Relaxed structures from a DFT study of the aqueous equilibrium [BF(OH)3]⁻ ⇌ [BOF(OH)2]²⁻ + H⁺

They can include metastable forms and fragments. Learned potentials proposed many of the starting structures.

A dissolved species (1 B, 1 F, 2 H and 3 O atoms, charge -2, singlet), relaxed in B3LYP-D4 in a continuum of water:
7
pbc="F F F"
B -0.044 0.079 0.13
F 0.749 -0.395 1.387
O -0.646 -1.189 -0.418
O 1.035 0.41 -0.869
O -0.919 1.089 0.466
H -1.51 -1.304 -0.003
H 1.334 1.311 -0.692

A dissolved species (1 B, 1 F and 2 O atoms, charge -2, singlet), relaxed in B3LYP-D4 in a continuum of water:
4
pbc="F F F"
B -0.001 0.09 0.051
F 0.012 -1.193 -0.691
O 1.09 0.836 -0.151
O -1.101 0.268 0.79

A dissolved species (1 B, 1 F, 2 H and 3 O atoms, charge -2, singlet), relaxed in B3LYP-D4 in a continuum of water:
7
pbc="F F F"
B 0.024 0.038 0.153
F 1.339 0.806 0.489
O -0.616 0.877 -0.922
O -0.716 -0.176 1.297
O 0.502 -1.182 -0.59
H -1.199 1.514 -0.487
H 0.668 -1.876 0.06

A dissolved species with 12 outer waters (1 B, 1 F, 26 H and 15 O atoms, charge -2, singlet), relaxed in B3LYP-D4 in a continuum of water:
43
pbc="F F F"
B 0.479 -0.393 -1.136
F 1.41 -1.419 -0.558
O -0.74 -1.186 -1.446
O 1.078 0.013 -2.44
O 0.3 0.679 -0.236
H -1.447 -0.597 -1.742
H 1.76 0.685 -2.299
O -0.362 4.539 -1.453
H -0.191 4.839 -2.358
H 0.436 3.994 -1.206
O -3.685 1.547 0.446
H -3.997 2.372 0.846
H -3.014 1.827 -0.235
O -0.025 -5.008 0.359
H -0.774 -4.369 0.223
H -0.398 -5.723 0.897
O 2.803 3.149 1.824
H 2.474 2.219 1.942
H 2.242 3.689 2.401
O -1.387 0.528 1.79
H -2.25 0.829 1.438
H -0.764 0.56 0.996
O 1.645 2.882 -0.765
H 1.142 2.025 -0.57
H 2.086 3.1 0.083
O 1.923 0.588 1.838
H 1.37 0.311 2.583
H 1.305 0.578 1.034
O -1.922 -3.066 0.109
H -1.481 -2.375 -0.453
H -1.817 -2.724 1.027
O -1.251 -2.05 2.636
H -0.327 -2.308 2.416
H -1.319 -1.098 2.363
O -1.722 2.058 -1.329
H -1.382 2.973 -1.425
H -0.954 1.553 -0.921
O 1.904 -2.086 -3.924
H 1.611 -1.316 -3.365
H 1.716 -2.864 -3.379
O 1.268 -2.907 1.717
H 0.912 -3.737 1.328
H 1.344 -2.31 0.942
